Relaxed structures: P-43m Cu3NbS4(100) on Fm-3m Ba2MgWO6(100)

2 cells of Cu3NbS4(100) on 2 of Ba2MgWO6(100), with [011] along [001]; the film is strained by +4.8% and +4.8% in the plane and −1.4% along its normal. The learned potential PET-MAD placed the film on the substrate, for up to three pairs of terminations. DFT then relaxed up to 6 Å on each side of the interface, with the rest of the substrate held and the rest of the film rigid, and the same atoms of each slab alone.

The interface (20 Ba, 24 Cu, 10 Mg, 8 Nb, 60 O, 32 S and 10 W atoms), relaxed in r2SCAN+rVV10:
164
Lattice="5.7104 5.7104 0 -5.7104 5.7104 0 0 0 56" pbc="T T F"
O -1.329 1.331 7.485
Mg -2.853 2.856 7.497
Mg 2.858 2.856 7.497
O -4.377 4.377 7.484
O -1.329 4.378 7.482
O 1.334 4.377 7.484
O -4.377 7.04 7.478
O -1.329 7.041 7.485
O 1.333 7.04 7.478
O -1.329 10.089 7.482
W -5.708 5.709 7.659
W 0.002 5.709 7.659
Ba 0.002 2.855 9.441
Ba -2.852 5.713 9.439
Ba 2.858 5.713 9.439
Ba 0.002 8.565 9.441
O -5.707 5.709 9.489
O 0.004 5.709 9.489
O -2.856 8.564 9.581
O 2.855 8.564 9.581
O 1.493 1.492 11.523
W -2.856 2.855 11.516
W 2.855 2.855 11.516
O -4.217 4.217 11.523
O -1.491 4.215 11.521
O 1.493 4.217 11.523
O -1.494 7.2 11.523
O 1.493 7.203 11.523
O 4.216 7.2 11.523
O -1.491 9.925 11.521
Mg -0.001 5.71 11.571
Mg 5.71 5.71 11.571
O -2.855 2.855 13.452
Ba 0 2.855 13.541
O 2.855 2.855 13.452
Ba -2.855 5.71 13.541
Ba 2.855 5.71 13.541
Ba 0 8.566 13.541
O 0 0 13.63
O 0 5.71 13.63
W 0 0 15.56
O -1.365 1.365 15.56
O 1.365 1.365 15.56
Mg -2.855 2.855 15.56
Mg 2.855 2.855 15.56
O -4.346 4.346 15.56
O -1.365 4.346 15.56
O 1.365 4.346 15.56
O 4.346 4.346 15.56
W 0 5.71 15.56
O -1.365 7.075 15.56
O 1.365 7.075 15.56
O 0 0 17.49
O 0 5.71 17.49
Ba 0 2.855 17.578
Ba -2.855 5.71 17.578
Ba 2.855 5.71 17.578
Ba 0 8.566 17.578
O -2.855 2.855 17.667
O 2.855 2.855 17.667
Mg 0 0 19.598
O -1.49 1.49 19.598
O 1.49 1.49 19.598
W -2.855 2.855 19.598
W 2.855 2.855 19.598
O -4.22 4.22 19.598
O -1.49 4.22 19.598
O 1.49 4.22 19.598
O 4.22 4.22 19.598
Mg 0 5.71 19.598
O -1.49 7.201 19.598
O 1.49 7.201 19.598
O -2.856 2.856 21.523
O 2.855 2.856 21.526
Ba 0.004 2.854 21.613
Ba -2.857 5.715 21.613
Ba 2.856 5.707 21.613
Ba -0.004 8.567 21.613
O 0 0 21.71
O 0.001 5.71 21.707
O -1.364 1.364 23.634
O -4.348 4.348 23.637
O -1.365 4.348 23.628
W -0.001 5.711 23.648
O 1.362 7.075 23.629
W -0.001 0.001 23.652
O 1.359 1.362 23.659
Mg -2.857 2.856 23.661
Mg 2.854 2.856 23.697
O 1.361 4.349 23.663
O 4.348 4.351 23.658
O -1.362 7.073 23.659
O -0.002 0.001 25.57
Ba -0.124 2.861 25.639
Ba -2.853 5.597 25.641
O -0.001 5.711 25.561
Ba 2.849 5.835 25.639
Ba 0.11 8.563 25.64
O -2.851 2.852 25.694
O -2.843 8.556 25.728
Cu 2.833 2.874 27.519
S 1.468 1.558 28.768
S 4.15 4.241 28.768
S -1.458 4.351 28.787
S 1.358 7.167 28.787
Nb 2.805 8.614 29.88
Nb 2.804 2.905 30.101
Cu -0.065 2.987 30.086
Cu -2.821 5.746 30.088
Cu 2.722 5.773 30.086
Cu -0.037 8.531 30.087
S -1.579 1.578 31.258
S 1.479 9.939 31.26
S 1.441 4.266 31.387
S -1.546 7.256 31.391
Cu -2.905 2.905 32.645
Cu 2.802 2.907 32.749
S 1.458 1.548 34.095
S -1.561 4.263 34.095
S 4.149 4.263 34.095
S 1.458 7.259 34.095
Cu -0.048 2.907 35.388
Nb 2.804 2.905 35.393
Cu -2.912 5.759 35.4
Cu 2.798 5.759 35.4
Cu -0.048 8.617 35.388
Nb 2.804 8.615 35.393
S -1.552 1.556 36.691
S 1.444 4.249 36.692
S -1.552 7.266 36.691
S 1.444 9.96 36.692
Cu 2.802 2.904 38.077
Cu 2.802 8.614 38.077
S 1.458 1.548 39.466
S -1.561 4.263 39.465
S 4.149 4.263 39.465
S 1.458 7.259 39.466
Cu -0.048 2.907 40.758
Nb 2.804 2.905 40.763
Cu -2.912 5.759 40.771
Cu 2.798 5.759 40.771
Cu -0.048 8.617 40.758
Nb 2.804 8.615 40.763
S -1.552 1.556 42.062
S 1.444 4.249 42.063
S -1.552 7.266 42.062
S 1.444 9.96 42.063
Cu 2.797 8.608 43.416
Cu 2.799 2.901 43.495
S -1.562 4.246 44.78
S 1.454 7.261 44.785
S 1.47 1.566 44.889
S 4.135 4.231 44.889
Cu -0.039 2.984 46.082
Cu 2.722 5.744 46.092
Cu -2.828 5.763 46.089
Cu -0.059 8.535 46.093
Nb 2.804 8.608 46.072
Nb 2.804 2.897 46.255
S 1.377 4.32 47.363
S -1.48 7.18 47.361
S 4.159 7.249 47.41
S 1.442 9.968 47.404
Cu 2.791 8.601 48.576

The strained slab of P-43m Cu3NbS4(100) alone (24 Cu, 8 Nb and 32 S atoms), relaxed in r2SCAN+rVV10:
64
Lattice="5.7104 5.7104 0 -5.7104 5.7104 0 0 0 34.56" pbc="T T F"
Cu 2.796 2.912 6.777
S 1.443 1.558 7.943
S 4.15 4.266 7.941
S -1.486 4.34 7.998
S 1.369 7.195 7.998
Nb -2.914 2.912 9.11
Nb 2.797 2.913 9.294
Cu -0.069 2.996 9.278
Cu -2.829 5.757 9.278
Cu 2.71 5.78 9.28
Cu -0.045 8.536 9.281
S 4.133 7.286 10.479
S 1.46 9.958 10.479
S 1.441 4.266 10.58
S -1.559 7.268 10.58
Cu -2.913 2.912 11.859
Cu 2.797 2.913 11.937
S 1.451 1.555 13.298
S -1.568 4.27 13.297
S 4.142 4.27 13.297
S 1.451 7.265 13.298
Cu -0.055 2.913 14.59
Nb 2.797 2.911 14.595
Cu -2.919 5.765 14.603
Cu 2.791 5.765 14.603
Cu -0.055 8.623 14.59
Nb 2.797 8.621 14.595
S -1.559 1.562 15.894
S 1.437 4.256 15.895
S -1.559 7.272 15.894
S 1.437 9.966 15.895
Cu 2.795 2.91 17.28
Cu 2.795 8.62 17.28
S 1.451 1.555 18.669
S -1.568 4.27 18.668
S 4.142 4.27 18.668
S 1.451 7.265 18.669
Cu -0.055 2.913 19.961
Nb 2.797 2.911 19.966
Cu -2.919 5.765 19.974
Cu 2.791 5.765 19.974
Cu -0.055 8.623 19.961
Nb 2.797 8.621 19.966
S -1.559 1.562 21.265
S 1.437 4.256 21.265
S -1.559 7.272 21.265
S 1.437 9.966 21.265
Cu 2.79 8.615 22.619
Cu 2.792 2.907 22.698
S -1.57 4.253 23.983
S 1.447 7.267 23.988
S 1.463 1.572 24.091
S 4.128 4.238 24.091
Cu -0.046 2.99 25.284
Cu -2.835 5.769 25.292
Cu 2.715 5.75 25.294
Cu -0.066 8.541 25.295
Nb 2.797 8.614 25.275
Nb 2.797 2.903 25.458
S 1.37 4.326 26.565
S -1.487 7.186 26.563
S 4.152 7.255 26.612
S 1.435 9.974 26.607
Cu 2.784 8.607 27.779

The interface (20 Ba, 24 Cu, 10 Mg, 8 Nb, 60 O, 32 S and 10 W atoms), relaxed in r2SCAN+rVV10:
164
Lattice="5.7104 5.7104 0 -5.7104 5.7104 0 0 0 56" pbc="T T F"
O -0.009 5.709 7.555
O 5.702 5.709 7.555
Ba 0.002 2.854 7.738
Ba -2.845 5.715 7.739
Ba 2.865 5.715 7.739
Ba 0.002 8.564 7.738
O -2.854 8.562 7.768
O 2.856 8.562 7.768
Mg 0 0 9.599
Mg 0 5.71 9.599
W -2.855 2.856 9.698
W 2.856 2.856 9.698
O -4.214 4.214 9.692
O -1.493 4.213 9.691
O 1.496 4.214 9.692
O -4.214 7.205 9.693
O -1.496 7.203 9.695
O 1.496 7.205 9.693
O 4.215 7.203 9.695
O -1.493 9.924 9.691
O -2.854 2.855 11.63
O 2.856 2.855 11.63
Ba 0 2.856 11.726
Ba -2.854 5.713 11.726
Ba 2.857 5.713 11.726
Ba 0 8.567 11.726
O 0.001 5.708 11.819
O 0.001 11.418 11.819
W 0 0 13.74
O -1.365 1.365 13.74
O 1.365 1.365 13.74
Mg -2.855 2.855 13.74
Mg 2.855 2.855 13.74
O -4.346 4.346 13.74
O -1.365 4.346 13.74
O 1.365 4.346 13.74
O 4.346 4.346 13.74
W 0 5.71 13.74
O -1.365 7.075 13.74
O 1.365 7.075 13.74
O 0 0 15.671
O 0 5.71 15.671
O -2.855 2.855 15.848
Ba 0 2.855 15.759
O 2.855 2.855 15.848
Ba -2.855 5.71 15.759
Ba 2.855 5.71 15.759
Ba 0 8.566 15.759
Mg 0 0 17.778
O -1.49 1.49 17.778
O 1.49 1.49 17.778
W -2.855 2.855 17.778
W 2.855 2.855 17.778
O -4.22 4.22 17.778
O -1.49 4.22 17.778
O 1.49 4.22 17.778
O 4.22 4.22 17.778
Mg 0 5.71 17.778
O -1.49 7.201 17.778
O 1.49 7.201 17.778
O -2.855 2.855 19.708
O 2.855 2.855 19.708
Ba 0 2.855 19.797
Ba -2.855 5.71 19.797
Ba 2.855 5.71 19.797
Ba 0 8.566 19.797
O 0 0 19.886
O 0 5.71 19.886
W 0.006 0.006 21.823
O -1.361 1.362 21.821
O 1.364 1.364 21.813
Mg 2.851 2.851 21.78
O -4.349 4.349 21.821
O -1.361 4.349 21.832
O 1.365 4.345 21.816
O 4.347 4.347 21.824
W 0.003 5.713 21.816
O -1.366 7.075 21.816
O 1.366 7.076 21.794
Mg 2.853 8.563 21.768
O 0.035 5.745 23.738
O 0.004 0.005 23.764
Ba 0.02 2.845 23.902
O 2.85 2.85 23.898
Ba -2.865 5.73 23.902
Ba 2.877 5.655 23.86
O 2.823 8.533 23.859
Ba -0.055 8.588 23.86
O -1.468 4.243 25.678
W 2.776 8.487 25.68
W 2.857 2.858 25.766
O 1.524 4.206 25.847
O 4.201 4.201 25.839
Mg 0.035 5.746 25.778
O -1.504 7.236 25.847
O 1.49 7.201 25.826
Mg 0.003 0.003 25.94
O 1.521 1.521 25.864
O -1.53 1.559 25.891
O -4.152 4.18 25.891
Cu -1.516 4.196 27.513
S 2.801 2.802 28.642
S 0.006 0.007 28.724
S -0.138 5.574 28.69
S -2.833 2.879 28.758
Nb 4.25 4.252 29.76
Cu 1.398 4.161 29.928
Cu -1.55 7.11 29.929
Cu -1.378 1.385 29.995
Cu -4.327 4.333 29.995
Nb -1.466 4.246 30.052
S 2.915 5.557 31.145
S -0.154 8.627 31.145
S -0.085 2.89 31.313
S -2.823 5.626 31.313
Cu 4.241 4.243 32.54
Cu -1.456 4.255 32.673
S -2.807 2.894 34.008
S -0.115 5.609 34.007
S 5.595 5.609 34.007
S -2.807 8.604 34.008
Nb -1.46 4.25 35.305
Cu 1.398 4.252 35.3
Nb 4.25 4.25 35.305
Cu -1.467 7.105 35.313
Cu 4.244 7.105 35.313
Cu 1.398 9.963 35.3
S -0.106 2.901 36.604
S -2.82 5.595 36.605
S 2.89 5.595 36.605
S -0.106 8.612 36.604
Cu -1.463 4.25 37.989
Cu 4.248 4.25 37.989
S -2.807 2.894 39.378
S -0.115 5.609 39.377
S 5.595 5.609 39.377
S -2.807 8.604 39.378
Nb -1.46 4.25 40.675
Cu 1.398 4.252 40.671
Nb 4.25 4.25 40.675
Cu -1.467 7.105 40.683
Cu 4.244 7.105 40.683
Cu 1.398 9.963 40.671
S -0.106 2.901 41.974
S -2.82 5.595 41.975
S 2.89 5.595 41.975
S -0.106 8.612 41.974
Cu 4.243 4.244 43.328
Cu -1.465 4.246 43.408
S -2.81 8.606 44.698
S -0.117 11.302 44.693
S -2.795 2.911 44.801
S -0.129 5.577 44.801
Cu -1.382 1.398 46.002
Cu 1.387 4.17 46.005
Cu -4.303 4.33 45.994
Cu -1.542 7.09 46.004
Nb -1.461 9.954 45.984
Nb -1.46 4.243 46.168
S -0.034 2.815 47.273
S 2.888 5.603 47.316
S -2.888 5.666 47.275
S -0.106 8.595 47.322
Cu -1.473 9.946 48.489

The interface (20 Ba, 24 Cu, 10 Mg, 8 Nb, 60 O, 32 S and 10 W atoms), relaxed in r2SCAN+rVV10:
164
Lattice="5.7104 5.7104 0 -5.7104 5.7104 0 0 0 56" pbc="T T F"
O -2.853 2.858 6.582
O 2.858 2.857 6.582
Ba -0.002 2.857 6.717
Ba -0.002 8.568 6.717
W -2.855 2.855 8.408
W 2.856 2.855 8.408
O -1.428 1.503 8.474
O 1.432 1.504 8.472
O -1.429 4.206 8.473
O 1.432 4.206 8.474
O -1.428 7.213 8.474
O 1.432 7.214 8.472
O -1.429 9.916 8.473
O 1.432 9.916 8.474
Mg 0.001 0.001 8.701
Mg 0.001 5.711 8.701
O -2.854 2.855 10.396
O -2.854 8.565 10.396
Ba -2.855 5.711 10.471
Ba 2.855 5.711 10.471
Ba 0 2.856 10.558
Ba 0 8.567 10.558
O 0 5.708 10.662
O 0 11.418 10.662
W 0 0 12.577
O -1.365 1.365 12.577
O 1.365 1.365 12.577
Mg -2.855 2.855 12.577
Mg 2.855 2.855 12.577
O -4.346 4.346 12.577
O -1.365 4.346 12.577
O 1.365 4.346 12.577
O 4.346 4.346 12.577
W 0 5.71 12.577
O -1.365 7.075 12.577
O 1.365 7.075 12.577
O 0 0 14.507
O 0 5.71 14.507
Ba 0 2.855 14.595
Ba -2.855 5.71 14.595
Ba 2.855 5.71 14.595
Ba 0 8.566 14.595
O -2.855 2.855 14.684
O 2.855 2.855 14.684
Mg 0 0 16.614
O -1.49 1.49 16.614
O 1.49 1.49 16.614
W -2.855 2.855 16.614
W 2.855 2.855 16.614
O -4.22 4.22 16.614
O -1.49 4.22 16.614
O 1.49 4.22 16.614
O 4.22 4.22 16.614
Mg 0 5.71 16.614
O -1.49 7.201 16.614
O 1.49 7.201 16.614
O -2.855 2.855 18.545
O 2.855 2.855 18.545
Ba 0 2.855 18.633
Ba -2.855 5.71 18.633
Ba 2.855 5.71 18.633
Ba 0 8.566 18.633
O 0 0 18.722
O 0 5.71 18.722
W 0 0 20.652
O -1.365 1.365 20.652
O 1.365 1.365 20.652
Mg -2.855 2.855 20.652
Mg 2.855 2.855 20.652
O -4.346 4.346 20.652
O -1.365 4.346 20.652
O 1.365 4.346 20.652
O 4.346 4.346 20.652
W 0 5.71 20.652
O -1.365 7.075 20.652
O 1.365 7.075 20.652
O 0 0 22.573
O 0 5.71 22.573
Ba -0.021 2.854 22.674
Ba 0.02 8.566 22.674
O -2.856 2.855 22.806
O 2.855 2.855 22.84
Ba -2.856 5.687 22.763
Ba 2.856 5.734 22.763
Mg -0.001 0 24.535
Mg -0.001 5.71 24.534
O -1.431 1.508 24.743
O -1.435 4.207 24.737
O 1.433 7.214 24.738
O 1.429 9.912 24.743
O 1.444 1.509 24.756
W 2.854 2.855 24.759
O 1.441 4.197 24.768
O -1.442 7.224 24.767
W 2.854 8.566 24.805
O -1.446 9.912 24.756
Ba -0.083 2.866 26.595
Ba 0.08 8.555 26.596
O 2.854 8.565 26.621
O -2.855 8.564 26.66
Cu -2.863 8.555 28.461
S 1.491 1.512 29.686
S -1.414 4.278 29.695
S 1.389 7.124 29.695
S -1.512 9.891 29.691
Nb 2.843 8.556 30.793
Nb 2.843 2.846 31.019
Cu -0.026 2.926 30.998
Cu -2.772 5.683 30.998
Cu 2.747 5.718 30.998
Cu 0.001 8.475 31
S 4.162 7.223 32.174
S 1.524 9.889 32.174
S 1.484 4.209 32.305
S -1.51 7.192 32.305
Cu 2.843 8.556 33.56
Cu 2.842 2.846 33.664
S -1.523 4.204 35.01
S 4.188 4.203 35.01
S -4.214 7.199 35.011
S 1.496 7.199 35.011
Cu -0.009 2.847 36.303
Nb 2.843 2.845 36.308
Cu -2.874 5.699 36.316
Cu 2.837 5.699 36.316
Cu -0.009 8.557 36.303
Nb 2.843 8.555 36.308
S 1.483 4.189 37.607
S -1.514 7.206 37.607
S 4.197 7.206 37.607
S 1.483 9.9 37.607
Cu 2.84 2.844 38.992
Cu 2.84 8.554 38.992
S -1.523 4.204 40.38
S 4.188 4.203 40.38
S -4.214 7.199 40.381
S 1.496 7.199 40.381
Cu -0.009 2.847 41.674
Nb 2.843 2.845 41.678
Cu -2.874 5.699 41.686
Cu 2.837 5.699 41.686
Cu -0.009 8.557 41.674
Nb 2.843 8.555 41.678
S 1.483 4.189 42.978
S -1.514 7.206 42.977
S 4.197 7.206 42.977
S 1.483 9.9 42.978
Cu 2.836 8.548 44.331
Cu 2.838 2.841 44.411
S -1.524 4.186 45.696
S 1.493 7.201 45.701
S -4.202 7.216 45.804
S -1.537 9.882 45.804
Cu 0 2.924 46.997
Cu -2.789 5.703 47.005
Cu 2.761 5.684 47.007
Cu -0.02 8.475 47.008
Nb 2.842 8.548 46.987
Nb -2.868 8.547 47.171
S 1.415 4.26 48.278
S -1.441 7.12 48.276
S 4.197 7.189 48.325
S 1.48 9.908 48.319
Cu 2.83 8.541 49.492
